Relaxed structures from a DFT study of SiCl4 adsorbed on bare hexagonal La2O3(0001)

They can include metastable forms and reference structures, such as a clean host or a free molecule. Learned potentials proposed many of the starting structures, and made any amorphous part.

A slab (Cl4La36O54Si), relaxed in r2SCAN+rVV10 with the first 45 atoms held:
95
Lattice="11.7859 0 0 -5.893 10.2069 0 0 0 31" pbc="T T F"
O 1.963 1.134 5
O 5.891 1.134 5
O 9.82 1.134 5
O -0.001 4.536 5
O 3.927 4.536 5
O 7.856 4.536 5
O -1.966 7.938 5
O 1.963 7.938 5
O 5.891 7.938 5
La -0.001 2.267 5.603
La 3.928 2.267 5.603
La 7.856 2.267 5.603
La -1.965 5.67 5.603
La 1.963 5.67 5.603
La 5.892 5.67 5.603
La -3.93 9.072 5.603
La -0.001 9.072 5.603
La 3.928 9.072 5.603
O 3.926 0 7.106
O 7.855 0 7.106
O 11.784 0 7.106
O 1.962 3.402 7.106
O 5.891 3.402 7.106
O 9.819 3.402 7.106
O -0.002 6.805 7.106
O 3.926 6.805 7.106
O 7.855 6.805 7.106
La 1.96 1.131 8.585
La 5.888 1.131 8.585
La 9.817 1.131 8.585
La -0.005 4.533 8.585
La 3.924 4.533 8.585
La 7.853 4.533 8.585
La -1.969 7.936 8.585
La 1.96 7.936 8.585
La 5.888 7.936 8.585
O -0.004 2.265 9.241
O 3.924 2.265 9.241
O 7.853 2.265 9.241
O -1.968 5.668 9.241
O 1.96 5.668 9.241
O 5.889 5.668 9.241
O -3.933 9.07 9.241
O -0.004 9.07 9.241
O 3.924 9.07 9.241
O 1.984 1.116 11.019
O 5.889 1.141 11.031
O 9.79 1.119 11.019
O 3.883 4.513 11.037
O 7.891 4.51 11.037
O -0.004 4.563 11.019
O -1.978 7.933 11.031
O 1.967 7.931 11.031
O 5.889 7.982 11.037
La -0.005 2.266 11.687
La 3.926 2.257 11.685
La 7.849 2.256 11.687
La -1.963 5.675 11.685
La 1.953 5.676 11.687
La 5.888 5.668 11.677
La -3.924 9.072 11.687
La -0.005 9.07 11.674
La 3.914 9.072 11.686
O 5.88 3.483 13.109
O -0.009 6.834 13.145
O 3.999 6.766 13.109
O 7.783 6.755 13.109
O -1.939 10.193 13.146
O 1.934 10.184 13.146
O -0.01 0.199 13.246
O -1.792 3.302 13.245
O 1.787 3.295 13.246
La 5.883 1.107 14.636
La 3.955 4.549 14.645
La 7.822 4.555 14.643
La -1.946 7.946 14.636
La 5.885 7.901 14.644
La 1.939 7.951 14.637
La 1.999 1.108 14.675
La 9.775 1.108 14.674
La -0.005 4.58 14.675
O 3.956 2.278 15.128
O 7.815 2.28 15.108
O -1.998 5.691 15.126
O 1.989 5.693 15.111
O -3.928 9.031 15.11
O 3.918 9.035 15.128
O 5.888 5.668 15.307
O -0.006 9.07 15.278
O -0.006 2.265 15.862
Si -0.008 2.265 17.548
Cl 1.85 1.154 17.621
Cl 9.887 1.213 17.62
Cl 0.023 4.428 17.621
Cl -0.008 2.264 19.701

A slab (Cl4La36O54Si), relaxed in r2SCAN+rVV10 with the first 45 atoms held:
95
Lattice="11.7859 0 0 -5.893 10.2069 0 0 0 31" pbc="T T F"
O 1.963 1.134 5
O 5.891 1.134 5
O 9.82 1.134 5
O -0.001 4.536 5
O 3.927 4.536 5
O 7.856 4.536 5
O -1.966 7.938 5
O 1.963 7.938 5
O 5.891 7.938 5
La -0.001 2.267 5.603
La 3.928 2.267 5.603
La 7.856 2.267 5.603
La -1.965 5.67 5.603
La 1.963 5.67 5.603
La 5.892 5.67 5.603
La -3.93 9.072 5.603
La -0.001 9.072 5.603
La 3.928 9.072 5.603
O 3.926 0 7.106
O 7.855 0 7.106
O 11.784 0 7.106
O 1.962 3.402 7.106
O 5.891 3.402 7.106
O 9.819 3.402 7.106
O -0.002 6.805 7.106
O 3.926 6.805 7.106
O 7.855 6.805 7.106
La 1.96 1.131 8.585
La 5.888 1.131 8.585
La 9.817 1.131 8.585
La -0.005 4.533 8.585
La 3.924 4.533 8.585
La 7.853 4.533 8.585
La -1.969 7.936 8.585
La 1.96 7.936 8.585
La 5.888 7.936 8.585
O -0.004 2.265 9.241
O 3.924 2.265 9.241
O 7.853 2.265 9.241
O -1.968 5.668 9.241
O 1.96 5.668 9.241
O 5.889 5.668 9.241
O -3.933 9.07 9.241
O -0.004 9.07 9.241
O 3.924 9.07 9.241
O 2.005 1.148 11.026
O 5.864 1.148 11.038
O 9.809 1.084 11.027
O 3.913 4.469 11.034
O -0.041 4.564 11.027
O 7.914 4.555 11.035
O -1.971 7.907 11.039
O 1.987 7.949 11.039
O 5.839 7.978 11.035
La -0.004 2.265 11.684
La 3.932 2.251 11.714
La 7.86 2.272 11.673
La -1.96 5.682 11.714
La 1.963 5.658 11.672
La 5.888 5.668 11.691
La -3.943 9.073 11.673
La -0.004 9.07 11.668
La 3.908 9.07 11.714
O 7.74 0.098 13.145
O 6.104 3.513 13.139
O 3.914 6.556 13.139
O 0.139 6.849 13.145
O 7.645 6.933 13.139
O -1.999 10.058 13.146
O 0.129 0.212 13.248
O 9.937 3.177 13.247
O 1.709 3.406 13.248
La 5.972 1.096 14.635
La 1.886 7.88 14.634
La -1.98 8.027 14.634
La 2.001 1.109 14.66
La 9.776 1.107 14.658
La 7.788 4.484 14.697
La -0.005 4.581 14.658
La 3.914 4.615 14.698
La 5.965 7.905 14.698
O 3.999 2.286 14.801
O -2.024 5.723 14.795
O 3.904 8.995 14.795
O 7.86 2.238 15.325
O 1.933 5.675 15.325
O -3.913 9.09 15.325
O -0.004 9.07 15.302
O 5.889 5.668 15.375
O -0.005 2.266 15.788
Cl 10.612 0.428 17.486
Cl 2.166 2.165 17.491
Si -0.006 2.265 17.463
Cl -1.008 4.198 17.486
Cl -0.011 2.266 19.597

A slab (Cl4La36O54Si), relaxed in r2SCAN+rVV10 with the first 45 atoms held:
95
Lattice="11.7859 0 0 -5.893 10.2069 0 0 0 31" pbc="T T F"
O 1.963 1.134 5
O 5.891 1.134 5
O 9.82 1.134 5
O -0.001 4.536 5
O 3.927 4.536 5
O 7.856 4.536 5
O -1.966 7.938 5
O 1.963 7.938 5
O 5.891 7.938 5
La -0.001 2.267 5.603
La 3.928 2.267 5.603
La 7.856 2.267 5.603
La -1.965 5.67 5.603
La 1.963 5.67 5.603
La 5.892 5.67 5.603
La -3.93 9.072 5.603
La -0.001 9.072 5.603
La 3.928 9.072 5.603
O 3.926 0 7.106
O 7.855 0 7.106
O 11.784 0 7.106
O 1.962 3.402 7.106
O 5.891 3.402 7.106
O 9.819 3.402 7.106
O -0.002 6.805 7.106
O 3.926 6.805 7.106
O 7.855 6.805 7.106
La 1.96 1.131 8.585
La 5.888 1.131 8.585
La 9.817 1.131 8.585
La -0.005 4.533 8.585
La 3.924 4.533 8.585
La 7.853 4.533 8.585
La -1.969 7.936 8.585
La 1.96 7.936 8.585
La 5.888 7.936 8.585
O -0.004 2.265 9.241
O 3.924 2.265 9.241
O 7.853 2.265 9.241
O -1.968 5.668 9.241
O 1.96 5.668 9.241
O 5.889 5.668 9.241
O -3.933 9.07 9.241
O -0.004 9.07 9.241
O 3.924 9.07 9.241
O 5.941 1.157 10.976
O 9.8 1.158 10.99
O -0.003 4.53 11.05
O 7.854 4.492 10.977
O 1.94 7.906 11.044
O 1.928 1.111 11.107
O 3.909 4.577 11.052
O -1.967 7.928 11.101
O 5.913 7.94 11.077
La -0.038 2.262 11.701
La 3.948 2.264 11.709
La 7.862 2.267 11.684
La -2.01 5.632 11.682
La 1.948 5.652 11.669
La 5.925 5.651 11.688
La -3.919 9.059 11.726
La 0 9.126 11.677
La 3.909 9.089 11.707
O 4.239 0.215 13.089
O 7.836 6.468 13.125
O 1.974 3.402 13.201
O 5.842 3.43 13.176
O 9.821 3.362 13.185
O 11.354 0.032 13.307
O -0.012 6.83 13.256
O 3.958 7.016 13.336
O 2.034 10.108 13.256
O -3.866 9.051 14.162
La -1.903 7.868 14.6
La 1.843 7.901 14.637
La 5.844 1.138 14.714
La 1.948 1.183 14.734
La 9.83 1.232 14.745
La 3.93 4.543 14.711
La 0.002 4.551 14.68
La 7.834 4.551 14.711
La 5.929 7.922 14.677
O 7.829 2.276 15.244
O 0 2.341 15.263
O 3.891 2.299 15.345
O -1.962 5.669 15.308
O 1.961 5.678 15.255
O 5.881 5.707 15.312
O -0.071 9.054 15.259
O 3.849 8.987 15.895
Cl -4.73 9.611 16.921
Si 3.662 9.003 17.48
Cl 1.704 8.509 17.889
Cl 9.831 0.697 18.177
Cl 4.772 7.634 18.476

A slab (Cl4La36O54Si), relaxed in r2SCAN+rVV10 with the first 45 atoms held:
95
Lattice="11.7859 0 0 -5.893 10.2069 0 0 0 31" pbc="T T F"
O 1.963 1.134 5
O 5.891 1.134 5
O 9.82 1.134 5
O -0.001 4.536 5
O 3.927 4.536 5
O 7.856 4.536 5
O -1.966 7.938 5
O 1.963 7.938 5
O 5.891 7.938 5
La -0.001 2.267 5.603
La 3.928 2.267 5.603
La 7.856 2.267 5.603
La -1.965 5.67 5.603
La 1.963 5.67 5.603
La 5.892 5.67 5.603
La -3.93 9.072 5.603
La -0.001 9.072 5.603
La 3.928 9.072 5.603
O 3.926 0 7.106
O 7.855 0 7.106
O 11.784 0 7.106
O 1.962 3.402 7.106
O 5.891 3.402 7.106
O 9.819 3.402 7.106
O -0.002 6.805 7.106
O 3.926 6.805 7.106
O 7.855 6.805 7.106
La 1.96 1.131 8.585
La 5.888 1.131 8.585
La 9.817 1.131 8.585
La -0.005 4.533 8.585
La 3.924 4.533 8.585
La 7.853 4.533 8.585
La -1.969 7.936 8.585
La 1.96 7.936 8.585
La 5.888 7.936 8.585
O -0.004 2.265 9.241
O 3.924 2.265 9.241
O 7.853 2.265 9.241
O -1.968 5.668 9.241
O 1.96 5.668 9.241
O 5.889 5.668 9.241
O -3.933 9.07 9.241
O -0.004 9.07 9.241
O 3.924 9.07 9.241
O 1.981 1.128 10.961
O 5.867 1.128 10.96
O 3.924 4.535 10.991
O -1.968 7.956 11.018
O 9.817 1.109 11.109
O 0.008 4.532 11.066
O 7.84 4.533 11.066
O 1.985 7.939 11.095
O 5.863 7.939 11.095
La 0.047 2.244 11.659
La 7.802 2.244 11.659
La 3.924 2.271 11.691
La -1.969 5.703 11.685
La 1.981 5.657 11.7
La 5.867 5.657 11.701
La -3.933 9.082 11.685
La -0.004 9.083 11.685
La 3.924 9.067 11.77
O 0.284 0.169 13.13
O 7.566 0.171 13.129
O 2.072 3.269 13.234
O 5.777 3.268 13.234
O 9.815 3.383 13.217
O 3.923 6.525 13.18
O -3.866 6.839 13.166
O -0.07 6.836 13.166
O 3.924 0.112 13.275
O 3.924 9.16 14.33
La 9.816 1.256 14.564
La 1.865 1.072 14.662
La 5.984 1.072 14.662
La -0.055 4.512 14.655
La 7.903 4.512 14.656
La 3.924 4.699 14.744
La -1.969 7.922 14.705
La 1.944 7.895 14.726
La 5.905 7.897 14.726
O 5.992 5.621 15.147
O 1.857 5.62 15.15
O -0.035 2.262 15.308
O 7.882 2.261 15.312
O -1.969 5.666 15.31
O -3.955 9.036 15.312
O 0.018 9.035 15.31
O 3.926 2.266 15.831
Cl 3.925 7.429 16.865
Si 3.922 2.237 17.42
Cl 5.573 1.247 18.103
Cl 2.253 1.272 18.093
Cl 3.933 4.145 18.13
